Relaxed structures from a DFT study of the etch step (*O)3ZrF + HF(g) + H2O(g) → (*O)2ZrF2···*OH + H2O(g) (HF adding across the Zr-O back bond, with H2O as the proton's relay; Zr in place of the reacting Si atom) on α-cristobalite SiO2(101) with 4.9 single silanols per nm²

They can include metastable forms, forms that only their symmetry keeps from distorting, and reference structures, such as a clean host or a free molecule. Many lattices were held, and may come from another functional. Learned potentials proposed many of the starting structures, and made any amorphous part.

A slab (2 F, 18 H, 64 O, 31 Si and 1 Zr atoms), relaxed in r2SCAN+rVV10 with the first 40 atoms held:
116
Lattice="12.8567 0 0 -2.0524 12.6918 0 0 0 25" pbc="T T F"
H 7.08 2.814 6
H 3.353 5.987 6
H -0.375 9.16 6
H 8.755 12.333 6
H 1.73 0.184 6.474
H 10.859 3.357 6.474
H 7.132 6.53 6.474
H 3.405 9.703 6.474
O 5.86 1.102 7.332
O 2.133 4.275 7.332
O 11.262 7.448 7.332
O 7.535 10.621 7.332
Si 6.589 2.542 7.355
Si 2.862 5.715 7.355
Si -0.866 8.888 7.355
Si 8.264 12.061 7.355
Si 2.254 0.295 7.843
O 9.267 0.518 7.774
Si 11.383 3.467 7.843
O 5.539 3.691 7.774
Si 7.656 6.64 7.843
O 1.812 6.864 7.774
Si 3.929 9.813 7.843
O 10.941 10.037 7.774
O 0 2.816 7.898
O 9.129 5.989 7.898
O 5.402 9.162 7.898
O 1.675 12.335 7.898
Si 5.232 0.017 8.345
O 2.383 1.84 8.29
Si 1.505 3.19 8.345
O 11.512 5.013 8.29
Si 10.634 6.363 8.345
O 7.785 8.186 8.29
Si 6.907 9.536 8.345
O 4.058 11.358 8.29
O 7.806 2.577 8.414
O 4.078 5.75 8.414
O 0.351 8.923 8.414
O 9.481 12.096 8.414
Si 9.102 1.719 8.837
Si 1.648 8.065 8.845
Si 10.777 11.236 8.845
O 10.41 2.668 8.869
Si 5.378 4.892 8.857
O 6.683 5.844 8.864
O 2.954 9.018 8.867
O -0.776 12.193 8.866
O 1.545 3.864 9.811
O 10.676 7.021 9.817
O 6.95 10.15 9.838
O 5.268 0.621 9.852
O 8.902 1.116 10.33
O 1.424 7.475 10.329
O 10.545 10.649 10.328
O 5.198 4.315 10.357
O 1.706 11.684 11.237
Si 4.518 0.425 11.271
O 0.24 2.198 11.314
Si 0.944 3.652 11.286
O 9.184 5.437 11.251
Si 10.027 6.815 11.276
O 5.62 8.405 11.278
Si 6.341 9.859 11.306
O 3.468 1.648 11.476
O -0.112 4.817 11.63
O 9.058 8.048 11.629
O 5.317 11.022 11.735
Si 9.566 1.441 11.754
Si 1.991 7.677 11.829
Si -1.735 10.837 11.825
O 11.006 0.745 11.938
Si 5.726 4.451 11.886
O 9.705 3.015 12.041
O 7.217 3.841 12.039
O 3.457 7.026 11.954
O -0.298 10.125 11.953
O 2.126 9.244 12.207
O -1.512 12.407 12.16
Si 12.539 1.067 12.314
Si 8.743 4.298 12.313
Si 1.209 10.573 12.312
O 2.126 3.726 12.391
O 5.804 5.995 12.353
O 11.201 6.787 12.386
Si 4.981 7.384 12.371
O 7.499 9.934 12.44
O 5.521 0.493 12.547
Si 3.363 2.721 12.692
O 4.717 3.595 12.824
Si -0.327 5.962 12.762
O 0.97 6.925 12.836
Si 8.852 9.132 12.819
O 8.613 0.779 12.927
O 10.092 10.17 12.867
Zr 4.895 12.087 13.319
H 9.085 0.998 13.827
O 8.883 4.815 13.838
O 1.28 11.207 13.812
O 12.589 1.579 13.871
O 5.115 7.999 13.863
O 2.94 1.953 14.072
H 4.635 8.817 14.07
H 3.309 1.07 14.204
H 0.625 1.671 14.239
H 9.767 4.967 14.194
O -0.662 5.307 14.212
F 3.916 10.58 14.176
O 8.754 8.463 14.285
H 2.053 10.901 14.31
H 7.967 7.947 14.487
H 0.038 4.849 14.683
H 10.91 1.387 14.826
O 9.948 1.417 14.985
F 5.633 12.459 15.1
H 9.735 0.789 15.686

A slab (2 F, 18 H, 64 O, 31 Si and 1 Zr atoms), relaxed in r2SCAN+rVV10 with the first 40 atoms held:
116
Lattice="12.8567 0 0 -2.0524 12.6918 0 0 0 25" pbc="T T F"
H 7.08 2.814 6
H 3.353 5.987 6
H -0.375 9.16 6
H 8.755 12.333 6
H 1.73 0.184 6.474
H 10.859 3.357 6.474
H 7.132 6.53 6.474
H 3.405 9.703 6.474
O 5.86 1.102 7.332
O 2.133 4.275 7.332
O 11.262 7.448 7.332
O 7.535 10.621 7.332
Si 6.589 2.542 7.355
Si 2.862 5.715 7.355
Si -0.866 8.888 7.355
Si 8.264 12.061 7.355
Si 2.254 0.295 7.843
O 9.267 0.518 7.774
Si 11.383 3.467 7.843
O 5.539 3.691 7.774
Si 7.656 6.64 7.843
O 1.812 6.864 7.774
Si 3.929 9.813 7.843
O 10.941 10.037 7.774
O 0 2.816 7.898
O 9.129 5.989 7.898
O 5.402 9.162 7.898
O 1.675 12.335 7.898
Si 5.232 0.017 8.345
O 2.383 1.84 8.29
Si 1.505 3.19 8.345
O 11.512 5.013 8.29
Si 10.634 6.363 8.345
O 7.785 8.186 8.29
Si 6.907 9.536 8.345
O 4.058 11.358 8.29
O 7.806 2.577 8.414
O 4.078 5.75 8.414
O 0.351 8.923 8.414
O 9.481 12.096 8.414
Si 5.374 4.895 8.839
Si 9.107 1.714 8.855
O 10.404 2.679 8.863
O 6.686 5.837 8.872
Si 1.653 8.066 8.852
O 2.954 9.021 8.867
Si 10.778 11.24 8.85
O -0.773 12.191 8.864
O 5.263 0.63 9.839
O 1.576 3.89 9.798
O 10.634 6.972 9.841
O 6.92 10.177 9.822
O 8.946 1.119 10.348
O 5.129 4.312 10.332
O 10.568 10.673 10.348
O 1.465 7.493 10.353
Si 4.509 0.423 11.247
O 0.252 2.188 11.218
O 1.664 11.697 11.226
Si 0.951 3.643 11.256
Si 10.038 6.853 11.333
O 5.614 8.419 11.261
Si 6.262 9.915 11.274
O 3.466 1.662 11.44
O 9.182 5.484 11.474
O -0.104 4.808 11.608
O 9.079 8.106 11.635
O 5.178 11.026 11.669
Si 9.545 1.378 11.836
Si 5.697 4.466 11.826
O 7.17 3.809 11.948
Si 1.996 7.688 11.873
Si -1.755 10.879 11.861
O 11.034 0.776 11.982
O -0.325 10.145 12.042
O 9.663 2.983 12.081
O 3.475 7.078 12.057
O -1.505 12.442 12.208
Si 12.563 1.127 12.315
Si 8.682 4.228 12.335
O 5.8 5.99 12.324
O 2.088 9.258 12.27
Si 1.196 10.604 12.32
O 2.128 3.706 12.381
O 11.256 6.845 12.393
Si 5.024 7.416 12.389
O 7.446 10.015 12.384
O 5.507 0.496 12.503
Si 3.363 2.704 12.671
O 4.734 3.595 12.834
Si -0.318 5.934 12.761
Si 8.784 9.206 12.797
O 8.605 0.685 12.931
O 0.98 6.898 12.855
O 10.042 10.221 12.883
Zr 4.998 12.219 13.256
O -0.125 1.792 13.797
O 1.4 11.345 13.769
O 5.301 7.997 13.874
O 8.583 4.54 13.951
H 3.39 1.031 14.15
O 3.044 1.932 14.07
H 5.071 8.919 14.099
H 0.767 1.738 14.169
H 5.818 3.21 14.24
O -0.663 5.205 14.172
O 8.583 8.51 14.244
H -0.346 4.302 14.286
H 9.377 4.846 14.406
H 7.678 8.24 14.445
F 4.895 10.647 14.456
H 1.362 10.791 14.553
H 7.324 3.523 14.663
O 6.507 3.024 14.921
F 6.72 0.691 15.024
H 6.652 1.896 14.98

A slab (2 F, 18 H, 64 O, 31 Si and 1 Zr atoms), relaxed in r2SCAN+rVV10 with the first 40 atoms held:
116
Lattice="12.8567 0 0 -2.0524 12.6918 0 0 0 25" pbc="T T F"
H 7.08 2.814 6
H 3.353 5.987 6
H -0.375 9.16 6
H 8.755 12.333 6
H 1.73 0.184 6.474
H 10.859 3.357 6.474
H 7.132 6.53 6.474
H 3.405 9.703 6.474
O 5.86 1.102 7.332
O 2.133 4.275 7.332
O 11.262 7.448 7.332
O 7.535 10.621 7.332
Si 6.589 2.542 7.355
Si 2.862 5.715 7.355
Si -0.866 8.888 7.355
Si 8.264 12.061 7.355
Si 2.254 0.295 7.843
O 9.267 0.518 7.774
Si 11.383 3.467 7.843
O 5.539 3.691 7.774
Si 7.656 6.64 7.843
O 1.812 6.864 7.774
Si 3.929 9.813 7.843
O 10.941 10.037 7.774
O 0 2.816 7.898
O 9.129 5.989 7.898
O 5.402 9.162 7.898
O 1.675 12.335 7.898
Si 5.232 0.017 8.345
O 2.383 1.84 8.29
Si 1.505 3.19 8.345
O 11.512 5.013 8.29
Si 10.634 6.363 8.345
O 7.785 8.186 8.29
Si 6.907 9.536 8.345
O 4.058 11.358 8.29
O 7.806 2.577 8.414
O 4.078 5.75 8.414
O 0.351 8.923 8.414
O 9.481 12.096 8.414
Si 5.375 4.895 8.838
Si 9.101 1.713 8.851
O 10.405 2.673 8.865
O 6.686 5.838 8.871
Si 1.653 8.066 8.852
O 2.954 9.022 8.867
Si 10.778 11.24 8.852
O -0.774 12.193 8.865
O 5.262 0.638 9.835
O 1.583 3.865 9.811
O 10.644 6.973 9.84
O 6.93 10.183 9.818
O 8.887 1.114 10.333
O 5.143 4.31 10.329
O 1.473 7.492 10.354
O 10.582 10.682 10.357
O 5.639 8.409 11.243
O 1.687 11.699 11.231
Si 4.535 0.424 11.256
O 0.268 2.19 11.279
Si 0.992 3.633 11.288
Si 10.068 6.828 11.338
Si 6.281 9.906 11.272
O 3.489 1.652 11.48
O 9.253 5.435 11.474
O -0.058 4.807 11.632
O 9.081 8.056 11.654
O 5.193 11.004 11.683
O 11.039 0.701 11.804
Si 9.551 1.326 11.796
Si 5.736 4.465 11.813
O 7.208 3.8 11.921
Si 2.024 7.686 11.867
Si -1.741 10.864 11.874
O 3.503 7.071 12.039
O -0.3 10.15 12.042
O 9.691 2.925 12.079
Si 12.519 1.095 12.294
Si 8.725 4.184 12.324
O 5.845 5.991 12.306
O 2.118 9.256 12.263
Si 1.225 10.601 12.32
O -1.522 12.422 12.276
O 2.173 3.697 12.404
O 11.293 6.847 12.389
Si 5.053 7.406 12.372
O 7.472 9.996 12.376
O 5.558 0.49 12.49
Si 3.414 2.703 12.71
O 4.781 3.61 12.832
Si -0.282 5.941 12.772
Si 8.796 9.173 12.802
O 8.669 0.62 12.929
O 1.016 6.905 12.865
O 10.067 10.173 12.887
Zr 5.024 12.204 13.27
O 12.549 1.787 13.774
O 1.434 11.331 13.774
O 8.618 4.496 13.94
O 5.327 7.989 13.858
O 3.215 1.963 14.137
H 5.08 8.905 14.087
H 3.425 1.02 14.168
H 5.82 3.214 14.231
O -0.635 5.227 14.189
H -0.254 4.354 14.337
O 8.58 8.5 14.258
H 9.415 4.786 14.401
H 7.674 8.224 14.445
H -0.045 1.236 14.515
F 4.888 10.632 14.468
H 1.466 10.763 14.549
H 7.336 3.523 14.645
O 6.516 3.03 14.91
F 6.769 0.694 15.016
H 6.668 1.921 14.97

A slab (2 F, 18 H, 64 O, 31 Si and 1 Zr atoms), relaxed in r2SCAN+rVV10 with the first 40 atoms held:
116
Lattice="12.8567 0 0 -2.0524 12.6918 0 0 0 25" pbc="T T F"
H 7.08 2.814 6
H 3.353 5.987 6
H -0.375 9.16 6
H 8.755 12.333 6
H 1.73 0.184 6.474
H 10.859 3.357 6.474
H 7.132 6.53 6.474
H 3.405 9.703 6.474
O 5.86 1.102 7.332
O 2.133 4.275 7.332
O 11.262 7.448 7.332
O 7.535 10.621 7.332
Si 6.589 2.542 7.355
Si 2.862 5.715 7.355
Si -0.866 8.888 7.355
Si 8.264 12.061 7.355
Si 2.254 0.295 7.843
O 9.267 0.518 7.774
Si 11.383 3.467 7.843
O 5.539 3.691 7.774
Si 7.656 6.64 7.843
O 1.812 6.864 7.774
Si 3.929 9.813 7.843
O 10.941 10.037 7.774
O 0 2.816 7.898
O 9.129 5.989 7.898
O 5.402 9.162 7.898
O 1.675 12.335 7.898
Si 5.232 0.017 8.345
O 2.383 1.84 8.29
Si 1.505 3.19 8.345
O 11.512 5.013 8.29
Si 10.634 6.363 8.345
O 7.785 8.186 8.29
Si 6.907 9.536 8.345
O 4.058 11.358 8.29
O 7.806 2.577 8.414
O 4.078 5.75 8.414
O 0.351 8.923 8.414
O 9.481 12.096 8.414
Si 5.374 4.895 8.839
Si 10.778 11.24 8.85
Si 9.107 1.714 8.855
O 10.405 2.679 8.864
O 6.686 5.837 8.873
Si 1.652 8.066 8.852
O 2.954 9.022 8.868
O -0.773 12.192 8.864
O 5.263 0.631 9.838
O 1.576 3.89 9.798
O 10.633 6.972 9.841
O 6.919 10.176 9.823
O 8.946 1.119 10.348
O 5.131 4.31 10.331
O 10.573 10.674 10.348
O 1.465 7.496 10.354
Si 4.51 0.427 11.246
O 0.25 2.191 11.219
O 1.666 11.7 11.227
Si 0.951 3.644 11.256
Si 10.038 6.853 11.334
O 5.612 8.425 11.27
Si 6.264 9.92 11.278
O 3.465 1.665 11.436
O 9.182 5.483 11.475
O -0.103 4.812 11.607
O 9.079 8.105 11.637
O 5.183 11.033 11.675
Si 9.545 1.377 11.835
Si 5.698 4.465 11.825
Si 1.997 7.69 11.873
Si -1.751 10.882 11.862
O 11.035 0.775 11.982
O 7.17 3.808 11.952
O -0.321 10.148 12.046
O 9.664 2.983 12.08
O 3.475 7.078 12.058
O -1.502 12.445 12.207
Si 12.563 1.127 12.315
Si 8.684 4.227 12.336
O 5.799 5.989 12.321
O 2.092 9.26 12.271
Si 1.201 10.606 12.321
O 2.126 3.706 12.382
O 11.258 6.846 12.392
Si 5.024 7.415 12.393
O 7.451 10.016 12.386
O 5.506 0.504 12.502
Si 3.361 2.704 12.669
O 4.734 3.595 12.833
Si -0.316 5.936 12.76
Si 8.788 9.208 12.799
O 8.608 0.687 12.933
O 0.981 6.902 12.856
O 10.046 10.223 12.882
Zr 4.995 12.228 13.262
O -0.126 1.79 13.799
O 1.407 11.346 13.77
O 5.301 7.985 13.883
O 8.587 4.539 13.952
H 3.39 1.03 14.146
O 3.041 1.929 14.066
H 5.072 8.908 14.107
H 0.768 1.74 14.167
H 5.81 3.24 14.243
O -0.657 5.207 14.172
O 8.594 8.514 14.248
H -0.35 4.299 14.28
H 9.38 4.849 14.406
H 7.694 8.228 14.45
F 4.886 10.656 14.46
H 1.38 10.788 14.553
H 7.318 3.557 14.667
O 6.501 3.054 14.923
F 6.721 0.717 15.016
H 6.651 1.933 14.975

A slab (2 F, 18 H, 64 O, 31 Si and 1 Zr atoms), relaxed in r2SCAN+rVV10 with the first 40 atoms held:
116
Lattice="12.8567 0 0 -2.0524 12.6918 0 0 0 25" pbc="T T F"
H 7.08 2.814 6
H 3.353 5.987 6
H -0.375 9.16 6
H 8.755 12.333 6
H 1.73 0.184 6.474
H 10.859 3.357 6.474
H 7.132 6.53 6.474
H 3.405 9.703 6.474
O 5.86 1.102 7.332
O 2.133 4.275 7.332
O 11.262 7.448 7.332
O 7.535 10.621 7.332
Si 6.589 2.542 7.355
Si 2.862 5.715 7.355
Si -0.866 8.888 7.355
Si 8.264 12.061 7.355
Si 2.254 0.295 7.843
O 9.267 0.518 7.774
Si 11.383 3.467 7.843
O 5.539 3.691 7.774
Si 7.656 6.64 7.843
O 1.812 6.864 7.774
Si 3.929 9.813 7.843
O 10.941 10.037 7.774
O 0 2.816 7.898
O 9.129 5.989 7.898
O 5.402 9.162 7.898
O 1.675 12.335 7.898
Si 5.232 0.017 8.345
O 2.383 1.84 8.29
Si 1.505 3.19 8.345
O 11.512 5.013 8.29
Si 10.634 6.363 8.345
O 7.785 8.186 8.29
Si 6.907 9.536 8.345
O 4.058 11.358 8.29
O 7.806 2.577 8.414
O 4.078 5.75 8.414
O 0.351 8.923 8.414
O 9.481 12.096 8.414
Si 9.104 1.714 8.849
Si 10.778 11.239 8.848
O 10.405 2.677 8.866
Si 5.379 4.893 8.851
O 6.685 5.844 8.866
Si 1.652 8.065 8.85
O 2.953 9.022 8.867
O -0.775 12.193 8.864
O 5.236 0.631 9.841
O 1.561 3.895 9.796
O 10.642 6.991 9.833
O 6.916 10.174 9.825
O 8.924 1.108 10.338
O 5.197 4.31 10.348
O 1.459 7.485 10.346
O 10.567 10.658 10.339
Si 4.466 0.445 11.247
O 0.225 2.194 11.205
Si 0.919 3.653 11.248
O 1.633 11.71 11.234
Si 10.013 6.851 11.307
O 5.57 8.445 11.27
Si 6.254 9.923 11.277
O 3.431 1.683 11.448
O 9.171 5.466 11.396
O -0.146 4.818 11.587
O 9.044 8.093 11.619
O 5.196 11.062 11.672
Si 9.543 1.361 11.81
O 11.031 0.757 11.945
Si 5.696 4.468 11.879
Si 1.982 7.685 11.866
Si -1.758 10.866 11.851
O -0.331 10.131 12.044
O 9.651 2.964 12.079
O 7.177 3.831 12.075
O 3.455 7.068 12.068
O -1.508 12.432 12.18
Si 12.558 1.114 12.29
Si 8.71 4.248 12.334
O 5.803 6.015 12.321
O 2.085 9.257 12.252
Si 1.189 10.601 12.323
O 2.068 3.72 12.39
O 11.206 6.837 12.397
Si 5.003 7.42 12.393
O 7.435 10.006 12.392
O 5.476 0.51 12.498
Si 3.329 2.742 12.678
Si -0.35 5.943 12.741
O 4.671 3.635 12.814
O 0.946 6.906 12.84
Si 8.773 9.193 12.789
O 8.646 0.669 12.948
O 10.033 10.207 12.867
Zr 4.961 12.253 13.24
O -0.156 1.751 13.787
O 1.401 11.314 13.78
O 8.845 4.631 13.938
O 5.271 8.011 13.879
H 0.747 1.731 14.141
O 2.945 1.969 14.064
H 5.003 8.92 14.1
H 3.427 1.153 14.248
H 9.671 5.066 14.203
O -0.716 5.22 14.155
O 8.587 8.497 14.238
H -0.289 4.376 14.34
H 7.688 8.208 14.441
H 1.427 10.738 14.55
F 4.757 10.711 14.454
H 9.307 1.844 14.72
H 8.602 3.231 14.854
F 6.9 0.807 15.009
H 7.718 1.645 15.159
O 8.664 2.323 15.271

A slab (2 F, 16 H, 63 O, 31 Si and 1 Zr atoms), relaxed in r2SCAN+rVV10 with the first 40 atoms held:
113
Lattice="12.8567 0 0 -2.0524 12.6918 0 0 0 25" pbc="T T F"
H 7.08 2.814 6
H 3.353 5.987 6
H -0.375 9.16 6
H 8.755 12.333 6
H 1.73 0.184 6.474
H 10.859 3.357 6.474
H 7.132 6.53 6.474
H 3.405 9.703 6.474
O 5.86 1.102 7.332
O 2.133 4.275 7.332
O 11.262 7.448 7.332
O 7.535 10.621 7.332
Si 6.589 2.542 7.355
Si 2.862 5.715 7.355
Si -0.866 8.888 7.355
Si 8.264 12.061 7.355
Si 2.254 0.295 7.843
O 9.267 0.518 7.774
Si 11.383 3.467 7.843
O 5.539 3.691 7.774
Si 7.656 6.64 7.843
O 1.812 6.864 7.774
Si 3.929 9.813 7.843
O 10.941 10.037 7.774
O 0 2.816 7.898
O 9.129 5.989 7.898
O 5.402 9.162 7.898
O 1.675 12.335 7.898
Si 5.232 0.017 8.345
O 2.383 1.84 8.29
Si 1.505 3.19 8.345
O 11.512 5.013 8.29
Si 10.634 6.363 8.345
O 7.785 8.186 8.29
Si 6.907 9.536 8.345
O 4.058 11.358 8.29
O 7.806 2.577 8.414
O 4.078 5.75 8.414
O 0.351 8.923 8.414
O 9.481 12.096 8.414
Si 9.106 1.721 8.84
Si 1.648 8.064 8.847
Si 10.777 11.237 8.846
O 10.409 2.674 8.869
Si 5.377 4.892 8.855
O 6.682 5.844 8.864
O 2.954 9.018 8.868
O -0.774 12.189 8.865
O 1.561 3.882 9.8
O 10.662 7.018 9.819
O 6.938 10.145 9.841
O 5.261 0.612 9.854
O 8.942 1.131 10.348
O 1.419 7.479 10.333
O 10.529 10.667 10.333
O 5.192 4.306 10.35
O 0.214 2.174 11.204
O 1.679 11.658 11.218
Si 4.483 0.403 11.255
Si 0.923 3.629 11.252
O 9.158 5.451 11.265
Si 10.017 6.823 11.282
O 5.611 8.374 11.269
Si 6.316 9.835 11.298
O 3.435 1.625 11.458
O -0.141 4.786 11.598
O 9.056 8.062 11.637
O 5.261 10.977 11.719
Si 9.583 1.467 11.781
Si 1.956 7.661 11.847
Si 11.091 10.858 11.835
Si 5.7 4.435 11.885
O 11.012 0.791 12.044
O 3.432 7.031 11.981
O -0.337 10.125 11.961
O 9.677 3.035 12.095
O 7.195 3.835 12.051
O 2.075 9.227 12.246
O -1.527 12.423 12.179
Si 12.573 1.117 12.325
Si 8.709 4.323 12.334
Si 1.171 10.566 12.31
O 2.086 3.685 12.379
O 5.773 5.975 12.359
O 11.194 6.78 12.387
Si 4.963 7.371 12.375
O 7.464 9.933 12.439
O 5.478 0.463 12.539
Si 3.333 2.696 12.679
O 4.686 3.569 12.806
Si -0.355 5.909 12.753
O 0.937 6.882 12.832
Si 8.826 9.146 12.826
O 8.554 0.763 12.885
O 10.054 10.195 12.871
Zr 4.805 12.014 13.306
H 8.807 0.905 13.814
O -0.093 1.758 13.806
O 1.259 11.246 13.791
O 8.835 4.844 13.858
O 5.129 7.99 13.863
H 0.817 1.744 14.145
O 2.928 1.921 14.058
H 4.615 8.777 14.099
H 3.288 1.034 14.189
H 9.712 5.081 14.188
O -0.705 5.202 14.172
F 3.888 10.531 14.232
O 8.717 8.481 14.291
H -0.296 4.354 14.374
H 1.932 10.852 14.361
H 7.909 8.003 14.506
F 5.618 12.554 15.007
